Relaxed structures from a DFT study of Si on Ge's site at the 90° Shockley partial in Ge (Fd-3m)

They can include metastable forms and reference structures, such as a clean host or a free molecule. Learned potentials proposed many of the starting structures, and made any amorphous part.

The defect in the dipole's cell (Ge575Si, charge +2), relaxed in r2SCAN:
576
Lattice="19.6782 -19.7375 0.0104 21.9969 19.7375 -0.0297 0 0 16.0607" pbc="T T T"
Ge 20.498 -16.853 0.014
Ge 22.784 -16.019 0.014
Ge 15.727 -13.563 0.011
Ge 22.688 -13.556 0.009
Ge 18.046 -12.737 0.012
Ge 24.97 -12.693 0.006
Ge 11.006 -10.296 0.015
Ge 18.015 -10.267 0.008
Ge 24.944 -10.246 0.002
Ge 20.337 -9.451 0.005
Ge 20.37 -6.984 0.007
Ge 27.269 -6.986 -0.007
Ge 15.728 -6.16 0.001
Ge 22.694 -6.163 0.001
Ge 29.577 -6.183 0.014
Ge 8.615 -6.145 0.009
Ge 8.53 -3.668 -0.002
Ge 15.832 -3.689 0.003
Ge 22.805 -3.697 0.003
Ge 29.619 -3.735 0.025
Ge 3.832 -2.878 0.021
Ge 18.204 -2.88 0
Ge 25.136 -2.876 -0.007
Ge 18.522 -0.425 0.009
Ge 1.125 0.414 0.03
Ge 35.52 2.819 0.003
Ge 7.671 2.918 -0.004
Ge 21.155 2.872 0
Ge 14.359 3.019 0.016
Ge 30.621 3.586 0.042
Ge 23.501 3.701 -0.003
Ge 37.823 3.707 -0.006
Ge 16.662 3.763 0.002
Ge 30.649 6.089 0.014
Ge 16.723 6.202 0.006
Ge 23.614 6.165 -0.002
Ge 32.995 6.936 -0.012
Ge 19.029 7.004 -0.003
Ge 25.955 6.974 -0.001
Ge 25.987 9.445 -0.003
Ge 12.157 9.458 -0.015
Ge 19.05 9.456 0.001
Ge 14.458 10.254 0.021
Ge 21.355 10.279 -0.007
Ge 28.319 10.259 0.009
Ge 21.318 12.741 -0.009
Ge 28.293 12.739 -0.004
Ge 16.72 13.506 -0.015
Ge 23.624 13.562 -0.011
Ge 23.523 16.026 -0.013
Ge 18.895 16.831 -0.015
Ge 3.49 -0.413 0.082
Ge 7.95 0.449 0.073
Ge 14.431 12.688 0.055
Ge 31.927 -2.947 0.159
Ge 13.926 0.641 0.274
Si 32.489 -0.653 0.685
Ge 11.604 0.648 1.304
Ge 34.755 -0.634 1.703
Ge 11.042 3 1.842
Ge 12.197 -6.084 1.943
Ge 12.234 -3.579 1.876
Ge 24.342 0.406 1.933
Ge 8.715 7.067 1.938
Ge 17.038 -16.852 2.021
Ge 19.336 -16.016 2.023
Ge 19.226 -13.555 2.017
Ge 26.12 -13.524 1.998
Ge 14.499 -12.794 2.017
Ge 21.531 -12.733 2.014
Ge 14.497 -10.297 2.009
Ge 21.496 -10.271 2.01
Ge 28.373 -10.247 1.981
Ge 16.835 -9.464 2.017
Ge 30.689 -9.494 2
Ge 9.839 -9.437 2.024
Ge 23.801 -9.439 2.01
Ge 30.678 -7.074 2.006
Ge 16.871 -6.982 2.021
Ge 23.831 -6.983 2.009
Ge 9.844 -6.927 2.012
Ge 19.215 -6.17 2.015
Ge 26.141 -6.167 2.001
Ge 5.035 -3.688 2.034
Ge 19.326 -3.7 2.02
Ge 26.238 -3.712 2.003
Ge 35.216 -3.017 2.008
Ge 21.674 -2.875 2.007
Ge 28.549 -2.909 2.04
Ge 7.358 -2.828 2.043
Ge 14.677 -2.817 1.987
Ge 21.97 -0.417 1.989
Ge 28.82 -0.448 1.953
Ge 17.491 0.422 2.039
Ge 39.364 0.419 1.987
Ge 4.261 2.888 2.014
Ge 17.72 2.881 2.015
Ge 24.661 2.862 1.992
Ge 34.171 3.534 1.998
Ge 27.054 3.646 1.986
Ge 20.041 3.703 2.009
Ge 6.509 3.768 1.98
Ge 13.273 3.896 1.997
Ge 27.131 6.129 1.996
Ge 34.156 6.055 1.99
Ge 20.149 6.164 2.007
Ge 13.298 6.303 2.011
Ge 29.492 6.921 2.037
Ge 15.61 7.033 2.013
Ge 22.469 6.992 2.004
Ge 29.509 9.426 2.014
Ge 15.611 9.463 2.025
Ge 22.504 9.457 2.004
Ge 17.906 10.278 2.008
Ge 24.825 10.278 2.002
Ge 17.865 12.726 2.006
Ge 24.799 12.748 2.001
Ge 20.156 13.553 2
Ge 27.12 13.578 2.003
Ge 20.05 16.008 1.992
Ge 22.333 16.846 1.992
Ge 22.012 19.311 2.001
Ge 32.965 -6.278 2.096
Ge 15.177 -0.385 2.086
Ge 4.668 0.434 2.087
Ge 31.718 2.75 2.107
Ge 32.951 -3.854 2.16
Ge 7.082 -0.356 2.197
Ge 31.131 0.329 2.385
Ge 11.74 -0.358 3.607
Ge 35.738 0.347 3.812
Ge 11.13 -2.766 3.91
Ge 38.159 -0.436 3.93
Ge 27.671 0.381 3.93
Ge 9.889 3.853 3.863
Ge 9.87 6.278 3.923
Ge 20.506 -16.849 4.031
Ge 22.789 -16.012 4.031
Ge 15.719 -13.583 4.019
Ge 22.684 -13.557 4.022
Ge 18.04 -12.752 4.021
Ge 24.974 -12.729 4.016
Ge 11.004 -10.304 4.027
Ge 18.015 -10.282 4.02
Ge 24.934 -10.281 4.014
Ge 20.336 -9.461 4.017
Ge 27.229 -9.466 3.996
Ge 13.331 -9.43 4.008
Ge 20.372 -6.995 4.017
Ge 27.231 -7.036 4.008
Ge 13.349 -6.925 3.985
Ge 29.541 -6.306 4.011
Ge 22.692 -6.166 4.014
Ge 8.684 -6.057 4.031
Ge 15.71 -6.132 4.026
Ge 29.57 -3.9 4.025
Ge 36.329 -3.766 4.044
Ge 22.802 -3.705 4.011
Ge 15.787 -3.649 4.035
Ge 8.671 -3.535 4.024
Ge 3.804 -2.888 4.032
Ge 18.181 -2.864 4.028
Ge 25.123 -2.883 4.005
Ge 3.473 -0.422 4.037
Ge 25.356 -0.424 3.979
Ge 1.146 0.423 4.011
Ge 20.874 0.414 4.031
Ge 28.167 2.813 4.032
Ge 35.479 2.821 3.978
Ge 14.294 2.908 3.981
Ge 21.168 2.872 4.013
Ge 7.62 3.018 4.014
Ge 16.606 3.71 4.017
Ge 23.516 3.697 4
Ge 37.802 3.683 3.988
Ge 16.7 6.166 4.02
Ge 23.626 6.167 4.006
Ge 32.996 6.923 4.009
Ge 19.01 6.981 4.012
Ge 25.97 6.979 4
Ge 12.16 7.071 4.014
Ge 19.039 9.437 4.011
Ge 12.15 9.491 4.02
Ge 26.006 9.46 4.004
Ge 14.465 10.247 4.039
Ge 21.344 10.268 4.012
Ge 28.343 10.294 4.013
Ge 21.309 12.73 4.009
Ge 28.341 12.791 4.005
Ge 16.716 13.525 4.021
Ge 23.613 13.552 4.005
Ge 23.503 16.013 4
Ge 18.899 16.849 3.997
Ge 18.502 -0.409 4.087
Ge 14.034 0.445 4.065
Ge 30.611 3.566 4.141
Ge 30.645 6.074 4.076
Ge 14.443 12.671 4.071
Ge 31.802 -3.009 4.184
Ge 8.046 0.629 4.3
Ge 31.247 -0.654 4.704
Ge 10.357 0.637 5.341
Ge 28.924 -0.644 5.74
Ge 34.889 -0.451 5.948
Ge 39.34 0.409 5.937
Ge 10.922 2.98 5.871
Ge 17.009 -16.862 6.031
Ge 19.315 -16.03 6.036
Ge 19.214 -13.566 6.033
Ge 26.118 -13.509 6.038
Ge 14.547 -12.743 6.026
Ge 21.521 -12.744 6.031
Ge 14.522 -10.263 6.013
Ge 21.485 -10.282 6.028
Ge 28.381 -10.257 6
Ge 23.79 -9.459 6.02
Ge 30.683 -9.462 6.036
Ge 9.837 -9.445 6.036
Ge 16.854 -9.448 6.024
Ge 16.886 -6.977 6.022
Ge 23.812 -7.007 6.023
Ge 30.676 -7.04 6.043
Ge 9.844 -6.939 6.034
Ge 19.227 -6.168 6.023
Ge 26.118 -6.204 6.015
Ge 12.191 -6.092 6.009
Ge 26.182 -3.765 6.018
Ge 5.018 -3.709 6.029
Ge 19.341 -3.703 6.024
Ge 12.22 -3.589 5.984
Ge 28.485 -3.02 6.005
Ge 21.688 -2.874 6.02
Ge 35.167 -2.92 6.03
Ge 7.321 -2.822 6.02
Ge 21.99 -0.419 6.032
Ge 24.324 0.421 6.01
Ge 4.266 2.901 6.029
Ge 17.706 2.874 6.028
Ge 24.64 2.876 6.019
Ge 13.232 3.742 5.998
Ge 20.038 3.695 6.017
Ge 27.012 3.685 6.017
Ge 34.309 3.664 6.023
Ge 6.52 3.791 6.043
Ge 34.225 6.141 6.013
Ge 13.266 6.188 6.007
Ge 20.147 6.161 6.02
Ge 27.114 6.156 6.02
Ge 8.73 7.046 5.957
Ge 15.574 6.989 6.028
Ge 22.471 6.981 6.014
Ge 29.468 6.959 6.05
Ge 15.593 9.431 6.044
Ge 22.504 9.448 6.016
Ge 29.5 9.449 6.028
Ge 17.896 10.247 6.018
Ge 24.826 10.264 6.014
Ge 17.867 12.694 6.014
Ge 24.793 12.734 6.01
Ge 20.15 13.554 6.013
Ge 27.112 13.56 6.012
Ge 20.054 16.017 6.008
Ge 22.34 16.85 6.008
Ge 22.028 19.32 5.979
Ge 32.977 -6.268 6.087
Ge 32.951 -3.846 6.145
Ge 14.632 -2.816 6.067
Ge 6.802 -0.384 6.13
Ge 4.499 0.431 6.069
Ge 17.32 0.427 6.095
Ge 31.986 2.798 6.136
Ge 14.894 -0.347 6.203
Ge 32.611 0.387 6.43
Ge 10.227 -0.391 7.621
Ge 27.956 0.343 7.846
Ge 10.854 -2.803 7.917
Ge 36.036 0.383 7.922
Ge 9.89 3.84 7.912
Ge 20.497 -16.853 8.045
Ge 22.783 -16.019 8.044
Ge 15.727 -13.563 8.041
Ge 22.687 -13.557 8.039
Ge 18.046 -12.737 8.042
Ge 24.969 -12.694 8.036
Ge 11.006 -10.297 8.045
Ge 18.015 -10.267 8.038
Ge 24.942 -10.248 8.032
Ge 13.342 -9.455 8.023
Ge 20.337 -9.451 8.036
Ge 27.245 -9.433 8.007
Ge 13.375 -6.966 8
Ge 20.37 -6.984 8.037
Ge 27.265 -6.991 8.024
Ge 15.728 -6.16 8.031
Ge 22.694 -6.163 8.031
Ge 29.573 -6.191 8.045
Ge 8.615 -6.145 8.039
Ge 36.319 -3.794 8.012
Ge 8.53 -3.668 8.029
Ge 15.833 -3.689 8.033
Ge 22.806 -3.697 8.034
Ge 18.204 -2.88 8.031
Ge 25.137 -2.876 8.023
Ge 18.523 -0.425 8.039
Ge 25.528 -0.43 7.955
Ge 38.337 -0.434 7.985
Ge 20.857 0.416 8.017
Ge 28.211 2.812 7.985
Ge 35.518 2.82 8.033
Ge 7.671 2.918 8.026
Ge 21.156 2.872 8.03
Ge 14.359 3.019 8.046
Ge 23.503 3.7 8.027
Ge 37.821 3.707 8.025
Ge 16.661 3.764 8.032
Ge 30.65 6.087 8.043
Ge 16.723 6.203 8.036
Ge 23.615 6.165 8.028
Ge 9.863 6.263 7.966
Ge 32.996 6.935 8.018
Ge 12.163 7.037 8.009
Ge 19.028 7.005 8.027
Ge 25.956 6.973 8.029
Ge 25.987 9.444 8.027
Ge 12.157 9.459 8.016
Ge 19.049 9.457 8.031
Ge 21.354 10.28 8.023
Ge 28.32 10.257 8.038
Ge 21.317 12.742 8.021
Ge 28.293 12.737 8.026
Ge 16.72 13.506 8.014
Ge 23.623 13.563 8.019
Ge 23.522 16.027 8.017
Ge 18.894 16.833 8.014
Ge 29.607 -3.745 8.055
Ge 3.831 -2.878 8.051
Ge 3.488 -0.413 8.112
Ge 1.121 0.414 8.06
Ge 7.949 0.449 8.104
Ge 30.621 3.585 8.069
Ge 14.459 10.254 8.052
Ge 14.431 12.688 8.086
Ge 31.917 -2.984 8.184
Ge 13.926 0.641 8.305
Ge 32.477 -0.641 8.711
Ge 11.604 0.648 9.335
Ge 34.788 -0.632 9.75
Ge 12.234 -3.579 9.906
Ge 11.042 3.001 9.872
Ge 19.226 -13.555 10.047
Ge 26.12 -13.525 10.029
Ge 14.499 -12.794 10.047
Ge 21.53 -12.733 10.044
Ge 14.497 -10.297 10.04
Ge 21.496 -10.271 10.04
Ge 28.374 -10.247 10.012
Ge 16.835 -9.464 10.048
Ge 30.689 -9.493 10.032
Ge 23.8 -9.439 10.041
Ge 30.68 -7.073 10.038
Ge 23.83 -6.984 10.04
Ge 9.845 -6.928 10.043
Ge 19.215 -6.17 10.045
Ge 26.141 -6.168 10.032
Ge 12.197 -6.084 9.973
Ge 26.236 -3.712 10.035
Ge 35.219 -3.02 10.04
Ge 21.674 -2.875 10.037
Ge 14.677 -2.817 10.018
Ge 21.97 -0.417 10.018
Ge 28.812 -0.447 9.989
Ge 24.342 0.406 9.962
Ge 39.36 0.418 10.019
Ge 4.261 2.888 10.045
Ge 17.72 2.881 10.045
Ge 24.662 2.861 10.023
Ge 34.169 3.533 10.03
Ge 27.055 3.645 10.017
Ge 20.041 3.703 10.038
Ge 6.509 3.768 10.011
Ge 13.273 3.897 10.027
Ge 27.132 6.128 10.026
Ge 34.156 6.054 10.022
Ge 20.149 6.164 10.037
Ge 13.298 6.303 10.041
Ge 15.609 7.034 10.044
Ge 22.469 6.992 10.034
Ge 8.715 7.067 9.969
Ge 29.509 9.424 10.045
Ge 22.504 9.457 10.034
Ge 17.905 10.279 10.038
Ge 24.825 10.278 10.032
Ge 17.865 12.726 10.037
Ge 24.798 12.748 10.03
Ge 20.155 13.554 10.031
Ge 27.119 13.578 10.033
Ge 20.049 16.009 10.022
Ge 22.332 16.846 10.023
Ge 22.009 19.311 10.033
Ge 17.037 -16.853 10.052
Ge 19.335 -16.016 10.054
Ge 9.839 -9.438 10.055
Ge 16.871 -6.982 10.051
Ge 32.969 -6.279 10.131
Ge 5.035 -3.689 10.065
Ge 19.326 -3.7 10.051
Ge 28.548 -2.91 10.072
Ge 7.357 -2.828 10.073
Ge 15.177 -0.385 10.116
Ge 4.666 0.434 10.118
Ge 17.491 0.422 10.069
Ge 31.711 2.762 10.144
Ge 29.493 6.919 10.068
Ge 15.61 9.464 10.057
Ge 32.951 -3.855 10.194
Ge 7.08 -0.356 10.227
Ge 31.105 0.354 10.455
Ge 11.741 -0.358 11.637
Ge 11.13 -2.766 11.94
Ge 35.743 0.351 11.858
Ge 9.888 3.853 11.893
Ge 15.719 -13.583 12.05
Ge 24.974 -12.729 12.046
Ge 24.934 -10.281 12.044
Ge 20.336 -9.461 12.047
Ge 27.229 -9.465 12.027
Ge 13.331 -9.43 12.038
Ge 20.372 -6.995 12.048
Ge 27.231 -7.035 12.038
Ge 13.349 -6.925 12.016
Ge 29.542 -6.304 12.042
Ge 22.691 -6.166 12.044
Ge 22.801 -3.705 12.042
Ge 25.122 -2.884 12.037
Ge 25.35 -0.425 12.011
Ge 38.161 -0.437 11.968
Ge 1.144 0.423 12.043
Ge 27.663 0.382 11.964
Ge 35.479 2.823 12.011
Ge 14.294 2.908 12.011
Ge 21.168 2.873 12.043
Ge 7.62 3.018 12.045
Ge 16.606 3.71 12.047
Ge 23.516 3.697 12.03
Ge 37.802 3.684 12.019
Ge 23.626 6.167 12.036
Ge 9.87 6.278 11.953
Ge 32.995 6.923 12.041
Ge 19.01 6.981 12.042
Ge 25.97 6.979 12.03
Ge 12.16 7.071 12.045
Ge 19.039 9.437 12.042
Ge 26.006 9.46 12.034
Ge 21.344 10.268 12.042
Ge 28.343 10.293 12.043
Ge 21.309 12.73 12.039
Ge 28.34 12.791 12.035
Ge 23.613 13.552 12.036
Ge 23.503 16.013 12.03
Ge 18.899 16.847 12.028
Ge 20.506 -16.849 12.061
Ge 22.789 -16.012 12.062
Ge 22.684 -13.557 12.053
Ge 18.04 -12.751 12.052
Ge 11.004 -10.304 12.058
Ge 18.015 -10.281 12.05
Ge 8.684 -6.057 12.061
Ge 15.71 -6.132 12.056
Ge 29.57 -3.898 12.057
Ge 36.33 -3.77 12.074
Ge 15.787 -3.649 12.065
Ge 8.671 -3.535 12.054
Ge 3.803 -2.888 12.062
Ge 18.181 -2.864 12.058
Ge 3.471 -0.422 12.068
Ge 18.502 -0.409 12.116
Ge 14.034 0.445 12.095
Ge 20.874 0.414 12.061
Ge 28.165 2.813 12.065
Ge 30.644 6.076 12.111
Ge 16.7 6.165 12.05
Ge 12.15 9.491 12.051
Ge 14.465 10.247 12.072
Ge 14.444 12.671 12.107
Ge 16.718 13.522 12.054
Ge 31.799 -3.001 12.217
Ge 30.61 3.569 12.182
Ge 8.046 0.629 12.33
Ge 31.239 -0.648 12.763
Ge 10.358 0.637 13.37
Ge 28.912 -0.643 13.776
Ge 10.922 2.979 13.901
Ge 14.521 -10.264 14.044
Ge 28.381 -10.256 14.031
Ge 26.117 -6.204 14.045
Ge 12.191 -6.092 14.039
Ge 26.181 -3.766 14.05
Ge 12.22 -3.589 14.015
Ge 28.483 -3.021 14.038
Ge 34.88 -0.453 13.987
Ge 24.32 0.422 14.041
Ge 39.34 0.409 13.973
Ge 13.232 3.741 14.028
Ge 20.038 3.695 14.047
Ge 27.01 3.686 14.049
Ge 34.223 6.139 14.044
Ge 13.266 6.188 14.037
Ge 20.147 6.161 14.05
Ge 8.73 7.047 13.988
Ge 22.471 6.981 14.044
Ge 22.504 9.448 14.046
Ge 24.826 10.264 14.044
Ge 17.869 12.692 14.047
Ge 24.793 12.734 14.04
Ge 20.151 13.553 14.044
Ge 27.112 13.56 14.042
Ge 20.055 16.016 14.039
Ge 22.34 16.85 14.039
Ge 22.029 19.32 14.013
Ge 17.009 -16.862 14.062
Ge 19.315 -16.03 14.066
Ge 19.215 -13.566 14.063
Ge 26.119 -13.509 14.069
Ge 14.545 -12.744 14.057
Ge 21.521 -12.744 14.061
Ge 21.485 -10.282 14.059
Ge 23.79 -9.459 14.051
Ge 30.683 -9.46 14.067
Ge 9.837 -9.444 14.066
Ge 16.853 -9.449 14.055
Ge 16.886 -6.977 14.052
Ge 23.812 -7.007 14.054
Ge 30.676 -7.038 14.074
Ge 9.844 -6.939 14.064
Ge 32.975 -6.26 14.121
Ge 19.226 -6.168 14.053
Ge 5.018 -3.709 14.059
Ge 19.341 -3.704 14.054
Ge 21.687 -2.874 14.051
Ge 35.17 -2.921 14.06
Ge 7.321 -2.822 14.05
Ge 14.632 -2.816 14.097
Ge 21.986 -0.419 14.063
Ge 4.499 0.431 14.099
Ge 17.32 0.427 14.125
Ge 4.266 2.901 14.059
Ge 17.706 2.874 14.058
Ge 24.639 2.877 14.051
Ge 34.308 3.661 14.056
Ge 6.52 3.792 14.073
Ge 27.113 6.157 14.051
Ge 15.574 6.988 14.058
Ge 29.466 6.962 14.083
Ge 15.594 9.43 14.075
Ge 29.499 9.451 14.059
Ge 17.897 10.246 14.05
Ge 32.95 -3.836 14.18
Ge 6.802 -0.384 14.16
Ge 14.894 -0.348 14.233
Ge 31.988 2.788 14.177
Ge 32.601 0.371 14.511
Ge 10.227 -0.391 15.65
Ge 10.854 -2.803 15.947
Ge 27.949 0.344 15.878
Ge 9.89 3.84 15.942
Ge 27.247 -9.429 16.038
Ge 13.375 -6.966 16.03
Ge 36.319 -3.794 16.043
Ge 25.524 -0.43 15.986
Ge 38.335 -0.437 16.019
Ge 20.856 0.416 16.048
Ge 36.032 0.38 15.954
Ge 28.21 2.813 16.016
Ge 9.863 6.263 15.997
Ge 12.163 7.036 16.039
Ge 13.341 -9.455 16.053
